Relaxed crystal structures

Pa3As4 (I-43d), relaxed in r2SCAN:
{"group": "I-43d", "cell": {"a": 8.6}, "sites": [["Pa", "12a", 0.375, 0, 0.25], ["As", "16c", 0.0782, 0.0782, 0.0782]]}

Pa3Ni3Sn4 (I-43d), relaxed in r2SCAN:
{"group": "I-43d", "cell": {"a": 9.385}, "sites": [["Pa", "12a", 0.375, 0, 0.25], ["Ni", "12b", 0.875, 0, 0.25], ["Sn", "16c", 0.082, 0.082, 0.082]]}

PaNiSn (F-43m), relaxed in r2SCAN:
{"group": "F-43m", "cell": {"a": 6.4}, "sites": [["Pa", "4a", 0, 0, 0], ["Ni", "4c", 0.25, 0.25, 0.25], ["Sn", "4b", 0.5, 0.5, 0.5]]}

PaSb2 (P4/nmm), relaxed in r2SCAN:
{"group": "P4/nmm", "origin": 2, "cell": {"a": 4.336, "c": 8.815}, "sites": [["Pa", "2c", 0.25, 0.25, 0.275], ["Sb", "2a", 0.75, 0.25, 0], ["Sb", "2c", 0.25, 0.25, 0.6366]]}

Pa4Co4InSn3 (P-43m), relaxed in r2SCAN:
{"group": "P-43m", "cell": {"a": 6.341}, "sites": [["In", "1a", 0, 0, 0], ["Sn", "3c", 0, 0.5, 0.5], ["Pa", "1b", 0.5, 0.5, 0.5], ["Pa", "3d", 0.5, 0, 0], ["Co", "4e", 0.2543, 0.2543, 0.2543]]}

Pa3HfCo4Sn4 (P-43m), relaxed in r2SCAN:
{"group": "P-43m", "cell": {"a": 6.274}, "sites": [["Hf", "1a", 0, 0, 0], ["Pa", "3c", 0, 0.5, 0.5], ["Sn", "1b", 0.5, 0.5, 0.5], ["Sn", "3d", 0.5, 0, 0], ["Co", "4e", 0.252, 0.252, 0.252]]}

ThPa3Co4Sn4 (P-43m), relaxed in r2SCAN:
{"group": "P-43m", "cell": {"a": 6.385}, "sites": [["Th", "1a", 0, 0, 0], ["Pa", "3c", 0, 0.5, 0.5], ["Sn", "1b", 0.5, 0.5, 0.5], ["Sn", "3d", 0.5, 0, 0], ["Co", "4e", 0.2597, 0.2597, 0.2597]]}

ThPa4Co5Sn5 (I-4), relaxed in r2SCAN:
{"group": "I-4", "cell": {"a": 10.082, "c": 6.379}, "sites": [["Th", "2a", 0, 0, 0], ["Pa", "8g", 0.3992, 0.2004, 0.0056], ["Sn", "2b", 0, 0, 0.5], ["Sn", "8g", 0.401, 0.198, 0.5065], ["Co", "2c", 0, 0.5, 0.25], ["Co", "8g", 0.2095, 0.1039, 0.2626]]}

ThPa3Co4Sn4 (I-42m), relaxed in PBEsol:
{"group": "I-42m", "cell": {"a": 6.334, "c": 12.662}, "sites": [["Th", "2a", 0, 0, 0], ["Pa", "2b", 0, 0, 0.5], ["Pa", "4d", 0, 0.5, 0.25], ["Sn", "4c", 0, 0.5, 0], ["Sn", "4e", 0, 0, 0.2499], ["Co", "8i", 0.2604, 0.2604, 0.1296]]}

ThPa3Co4Sn4 (I-42m), relaxed in r2SCAN:
{"group": "I-42m", "cell": {"a": 6.386, "c": 12.765}, "sites": [["Th", "2a", 0, 0, 0], ["Pa", "2b", 0, 0, 0.5], ["Pa", "4d", 0, 0.5, 0.25], ["Sn", "4c", 0, 0.5, 0], ["Sn", "4e", 0, 0, 0.2503], ["Co", "8i", 0.2609, 0.2609, 0.1297]]}

ThPa3Co4Sn4 (P-62m), relaxed in r2SCAN:
{"group": "P-62m", "cell": {"a": 7.074, "c": 16.583}, "sites": [["Th", "3f", 0.5937, 0, 0], ["Pa", "6i", 0.5879, 0, 0.2524], ["Pa", "3g", 0.5869, 0, 0.5], ["Sn", "6i", 0.2552, 0, 0.129], ["Sn", "6i", 0.2544, 0, 0.3763], ["Co", "1a", 0, 0, 0], ["Co", "2e", 0, 0, 0.2527], ["Co", "1b", 0, 0, 0.5], ["Co", "4h", "1/3", "2/3", 0.1464], ["Co", "4h", "1/3", "2/3", 0.3841]]}

ThPa3Co4Sn4 (P-4m2), relaxed in r2SCAN:
{"group": "P-4m2", "cell": {"a": 4.517, "c": 12.774}, "sites": [["Th", "1a", 0, 0, 0], ["Pa", "2f", 0.5, 0.5, 0.2501], ["Pa", "1d", 0, 0, 0.5], ["Sn", "1b", 0.5, 0.5, 0], ["Sn", "2e", 0, 0, 0.2541], ["Sn", "1c", 0.5, 0.5, 0.5], ["Co", "2g", 0, 0.5, 0.1422], ["Co", "2g", 0, 0.5, 0.6214]]}

ThPa3Co4Sn4 (C2), no spin, relaxed in r2SCAN:
{"group": "C2", "cell": {"a": 6.404, "b": 6.41, "c": 12.852, "beta": 90.36}, "sites": [["Th", "2a", 0, 0, 0], ["Pa", "2b", 0, 0.0022, 0.5], ["Pa", "4c", 0.0003, 0.5093, 0.2508], ["Co", "4c", 0.2039, 0.7154, 0.1507], ["Co", "4c", 0.2469, 0.25, 0.3809], ["Sn", "2a", 0, 0.5029, 0], ["Sn", "2b", 0, 0.5022, 0.5], ["Sn", "4c", 0.0014, 0.0076, 0.744]]}

ThPa3Co4Sn4 (R3m), relaxed in r2SCAN:
{"group": "R3m", "cell": {"a": 4.537, "c": 44.431}, "sites": [["Th", "3a", 0, 0, 0], ["Pa", "3a", 0, 0, 0.2506], ["Pa", "3a", 0, 0, 0.502], ["Pa", "3a", 0, 0, 0.7536], ["Co", "3a", 0, 0, 0.0671], ["Co", "3a", 0, 0, 0.3014], ["Co", "3a", 0, 0, 0.5587], ["Co", "3a", 0, 0, 0.8132], ["Sn", "3a", 0, 0, 0.1279], ["Sn", "3a", 0, 0, 0.3796], ["Sn", "3a", 0, 0, 0.624], ["Sn", "3a", 0, 0, 0.8759]]}
